Relaxed structures: Pm-3n V3Si(111) on Fm-3m Co2FeAl(111)

1 cell of V3Si(111) on 3 of Co2FeAl(111), with [1-10] along [1-21]; the film is strained by +4.6% and +4.6% in the plane and −3.7% along its normal. The learned potential PET-MAD placed the film on the substrate, for up to three pairs of terminations. DFT then relaxed up to 6 Å on each side of the interface, with the rest of the substrate held and the rest of the film rigid, and the same atoms of each slab alone.

The interface (12 Al, 24 Co, 12 Fe, 9 Si and 27 V atoms), relaxed in r2SCAN+rVV10:
84
Lattice="0 6.9121 0 -5.986 -3.456 0 0 0 38.4" pbc="T T F"
Co -3.991 0 7.264
Co 0 0 7.264
Co -1.995 3.456 7.264
Al -3.991 -2.304 8.078
Al -1.995 1.152 8.078
Al 0 4.608 8.078
Co -1.995 -1.152 8.893
Co -3.991 2.304 8.893
Co 0 2.304 8.893
Fe -3.991 0 9.707
Fe 0 0 9.707
Fe -1.995 3.456 9.707
Co -3.991 -2.304 10.522
Co -1.995 1.152 10.522
Co 0 4.608 10.522
Al -1.995 -1.152 11.337
Al -3.991 2.304 11.337
Al 0 2.304 11.337
Co -3.991 0 12.151
Co 0 0 12.151
Co -1.995 3.456 12.151
Fe -3.991 -2.304 12.966
Fe -1.995 1.152 12.966
Fe 0 4.608 12.966
Co -1.995 -1.152 13.78
Co -3.991 2.304 13.78
Co 0 2.304 13.78
Al -5.985 -3.456 14.596
Al -3.99 -0.001 14.571
Al -1.995 3.456 14.6
Co -3.991 -2.301 15.415
Co -1.996 1.148 15.415
Co -5.981 1.151 15.415
Fe -3.984 2.312 16.234
Fe -0.009 2.302 16.234
Fe -1.988 5.75 16.234
Co -3.989 -0.001 16.993
Co -5.984 3.455 17.056
Co -1.993 3.455 17.062
Al -3.996 -2.306 17.831
Al -1.988 1.145 17.831
Al -5.982 1.158 17.831
Co -3.95 2.326 18.768
Co -0.037 2.325 18.769
Co -1.993 5.715 18.769
Fe -3.989 -0.001 19.294
Fe -5.984 3.454 19.483
Fe -1.992 3.455 19.545
V -4.146 -2.257 20.465
V -1.955 0.99 20.465
V -5.862 1.264 20.466
Si -3.988 -0.002 21.572
V -0.486 2.534 21.659
V -3.541 2.609 21.659
V -1.948 5.216 21.659
Si -5.984 3.456 22.243
V -3.972 -1.877 23.088
V -5.62 0.922 23.087
V -2.373 0.95 23.088
Si -1.993 3.455 23.69
V -0.018 1.759 24.321
V -4.448 2.592 24.321
V -1.511 6.011 24.32
Si -3.988 -0.001 24.969
V -1.992 1.698 25.641
V -3.513 4.335 25.642
V -0.47 4.335 25.642
Si -5.984 3.454 26.291
V -5.517 -0.884 26.909
V -2.456 -0.882 26.91
V -3.987 1.765 26.908
Si -1.994 3.455 27.589
V -1.559 0.909 28.232
V -4.415 4.358 28.236
V -0.004 5.105 28.234
Si -3.99 0.002 28.824
V -3.508 2.48 29.539
V -0.391 2.633 29.543
V -2.081 5.254 29.538
Si -5.984 3.456 30.025
V -4.097 -1.768 30.671
V -2.401 0.794 30.672
V -5.471 0.976 30.676
Si -1.997 3.457 31.236

The strained slab of Pm-3n V3Si(111) alone (9 Si and 27 V atoms), relaxed in r2SCAN+rVV10:
36
Lattice="0 6.9121 0 -5.986 -3.456 0 0 0 24" pbc="T T F"
V -4.796 -2.474 6.677
V -1.434 0.525 6.676
V -5.714 1.939 6.676
Si -3.982 -0.001 7.221
V -0.515 2.407 7.837
V -3.629 2.7 7.833
V -1.818 5.253 7.838
Si -5.977 3.454 8.643
V -3.966 -1.798 9.064
V -5.549 0.879 9.062
V -2.439 0.916 9.063
Si -1.989 3.456 9.763
V -5.982 -1.655 10.416
V -4.418 2.56 10.422
V -1.55 6.008 10.417
Si -3.984 0.001 11.033
V -1.989 1.7 11.705
V -3.511 4.337 11.706
V -0.468 4.337 11.705
Si -5.981 3.456 12.355
V -5.514 -0.882 12.972
V -2.454 -0.881 12.974
V -3.985 1.767 12.972
Si -1.991 3.457 13.652
V -1.557 0.911 14.296
V -4.413 4.36 14.299
V -0.002 5.107 14.298
Si -3.987 0.004 14.888
V -3.506 2.482 15.603
V -0.389 2.635 15.607
V -2.078 5.256 15.602
Si -5.982 -3.454 16.089
V -4.095 -1.766 16.735
V -2.398 0.795 16.736
V -5.469 0.978 16.739
Si -1.994 3.459 17.3

The interface (12 Al, 24 Co, 12 Fe, 9 Si and 27 V atoms), relaxed in r2SCAN+rVV10:
84
Lattice="0 6.9121 0 -5.986 -3.456 0 0 0 38.4" pbc="T T F"
Co -3.991 0 7.39
Co 0 0 7.39
Co -1.995 3.456 7.39
Al -3.991 -2.304 8.205
Al -1.995 1.152 8.205
Al 0 4.608 8.205
Co -1.995 -1.152 9.019
Co -3.991 2.304 9.019
Co 0 2.304 9.019
Fe -3.991 0 9.834
Fe 0 0 9.834
Fe -1.995 3.456 9.834
Co -3.991 -2.304 10.648
Co -1.995 1.152 10.648
Co 0 4.608 10.648
Al -1.995 -1.152 11.463
Al -3.991 2.304 11.463
Al 0 2.304 11.463
Co -3.991 0 12.278
Co 0 0 12.278
Co -1.995 3.456 12.278
Fe -3.991 -2.304 13.092
Fe -1.995 1.152 13.092
Fe 0 4.608 13.092
Co -1.995 -1.152 13.907
Co -3.991 2.304 13.907
Co 0 2.304 13.907
Al -3.99 -0.001 14.722
Al -0.001 0 14.722
Al -1.994 3.457 14.722
Co -3.991 -2.294 15.559
Co -1.985 1.148 15.559
Co -0.007 4.601 15.56
Fe -3.989 2.304 16.268
Fe -5.985 -1.153 16.379
Fe -1.995 5.76 16.363
Co -4.003 0.027 17.19
Co -2.011 3.431 17.191
Co -5.955 3.453 17.191
Al -3.968 -2.238 18.021
Al -1.948 1.101 18.02
Al -0.066 4.593 18.023
Co -3.989 2.304 18.582
Co -1.994 -1.152 18.901
Co -5.984 -1.153 19.015
Fe -4.071 0.098 19.598
Fe -2.036 3.334 19.601
Fe -5.858 3.477 19.6
Si -3.99 2.303 20.744
V -3.573 -1.947 20.854
V -1.895 0.607 20.854
V -0.517 4.789 20.855
Si -5.985 -1.151 21.561
V -3.943 0.465 22.277
V -5.607 3.181 22.278
V -2.416 3.266 22.274
Si -1.995 -1.152 22.85
V -4.441 -2.031 23.5
V -1.529 1.406 23.5
V -0.01 4.079 23.499
Si -3.987 2.306 24.159
V -3.521 -0.266 24.807
V -0.462 -0.267 24.806
V -1.995 4 24.809
Si -5.983 -1.149 25.455
V -5.51 1.429 26.118
V -2.466 1.428 26.117
V -3.989 4.064 26.118
Si -1.991 -1.149 26.778
V -4.428 -0.257 27.372
V -0.002 0.513 27.373
V -1.548 3.206 27.371
Si -3.987 2.307 28.066
V -2.025 0.65 28.73
V -3.536 4.836 28.731
V -0.418 4.89 28.731
Si -5.983 -1.149 29.17
V -4.124 0.501 30.012
V -2.353 3.091 30.011
V -5.486 3.328 30.011
Si -1.994 -1.149 30.557
V -4.519 -1.721 31.115
V -1.227 1.327 31.115
V -0.226 3.862 31.115

The interface (12 Al, 24 Co, 12 Fe, 9 Si and 27 V atoms), relaxed in r2SCAN+rVV10:
84
Lattice="0 6.9121 0 -5.986 -3.456 0 0 0 38.4" pbc="T T F"
Al -3.991 -2.304 7.278
Al -1.995 1.152 7.278
Al 0 4.608 7.278
Co -1.995 -1.152 8.093
Co -3.991 2.304 8.093
Co 0 2.304 8.093
Fe -3.991 0 8.908
Fe 0 0 8.908
Fe -1.995 3.456 8.908
Co -3.991 -2.304 9.722
Co -1.995 1.152 9.722
Co 0 4.608 9.722
Al -1.995 -1.152 10.537
Al -3.991 2.304 10.537
Al 0 2.304 10.537
Co -3.991 0 11.351
Co 0 0 11.351
Co -1.995 3.456 11.351
Fe -3.991 -2.304 12.166
Fe -1.995 1.152 12.166
Fe 0 4.608 12.166
Co -1.995 -1.152 12.98
Co -3.991 2.304 12.98
Co 0 2.304 12.98
Al -3.991 0 13.795
Al 0 0 13.795
Al -1.995 3.456 13.795
Co -3.991 -2.304 14.599
Co -1.996 1.152 14.627
Co -0.001 4.608 14.625
Fe -3.993 2.304 15.425
Fe 0 2.306 15.425
Fe -1.995 5.759 15.425
Co -3.992 0.013 16.259
Co -0.011 -0.006 16.259
Co -1.986 3.451 16.259
Al -3.993 -2.303 16.988
Al -1.998 1.152 17.08
Al -0.003 4.609 17.084
Co -5.973 -1.144 17.929
Co -4.007 2.315 17.93
Co -2.001 5.744 17.929
Fe -3.948 0.034 18.686
Fe -0.054 0.023 18.685
Fe -1.992 3.401 18.686
Co -3.994 -2.303 19.363
Co -1.997 1.153 19.6
Co -0.003 4.608 19.602
V -5.857 -1.055 20.373
V -4.143 2.37 20.374
V -1.98 5.599 20.374
Si -3.994 -2.304 21.545
V -0.528 0.226 21.6
V -3.536 0.339 21.599
V -1.933 2.888 21.601
Si -0.004 4.608 22.188
V -5.643 -1.374 23.016
V -2.363 -1.341 23.017
V -3.976 2.714 23.016
Si -1.999 1.152 23.631
V -4.458 0.299 24.26
V -1.507 3.705 24.259
V -0.032 6.36 24.259
Si -3.994 -2.304 24.897
V -1.998 -0.605 25.579
V -3.52 2.032 25.58
V -0.477 2.032 25.58
Si -0.004 4.607 26.23
V -5.523 -3.187 26.847
V -3.994 -0.538 26.847
V -2.462 3.727 26.849
Si -2 1.152 27.527
V -4.422 2.055 28.174
V -0.011 2.802 28.172
V -1.565 5.518 28.171
Si -3.996 -2.301 28.763
V -3.514 0.177 29.477
V -0.398 0.33 29.481
V -2.087 2.951 29.477
Si -0.005 4.609 29.964
V -5.478 -1.327 30.614
V -4.104 2.841 30.609
V -2.407 5.403 30.61
Si -2.003 1.154 31.174

The strained slab of Pm-3n V3Si(111) alone (9 Si and 27 V atoms), relaxed in r2SCAN+rVV10:
36
Lattice="0 6.9121 0 -5.986 -3.456 0 0 0 24" pbc="T T F"
Si -3.987 2.304 6.664
V -3.625 -1.959 7.244
V -1.877 0.669 7.242
V -0.479 4.745 7.244
Si -5.983 -1.153 7.891
V -3.908 0.523 8.384
V -5.57 3.126 8.384
V -2.484 3.265 8.383
Si -1.992 -1.15 9.076
V -4.42 -2.053 9.686
V -5.984 0.654 9.685
V -1.56 1.402 9.688
Si -3.988 2.305 10.36
V -3.526 -0.255 10.99
V -2.001 3.986 10.99
V -0.448 6.644 10.987
Si -5.981 -1.15 11.638
V -5.508 1.427 12.301
V -2.464 1.426 12.3
V -3.987 4.062 12.302
Si -1.989 5.761 12.961
V -4.425 -0.259 13.555
V 0 0.511 13.556
V -1.546 3.204 13.554
Si -3.985 2.305 14.249
V -2.023 0.648 14.913
V -3.533 4.834 14.914
V -0.416 4.888 14.914
Si -5.981 -1.151 15.353
V -4.122 0.499 16.195
V -2.351 3.089 16.194
V -5.483 3.326 16.194
Si -1.992 5.761 16.74
V -4.516 -1.723 17.298
V -1.224 1.325 17.298
V -0.224 3.86 17.298
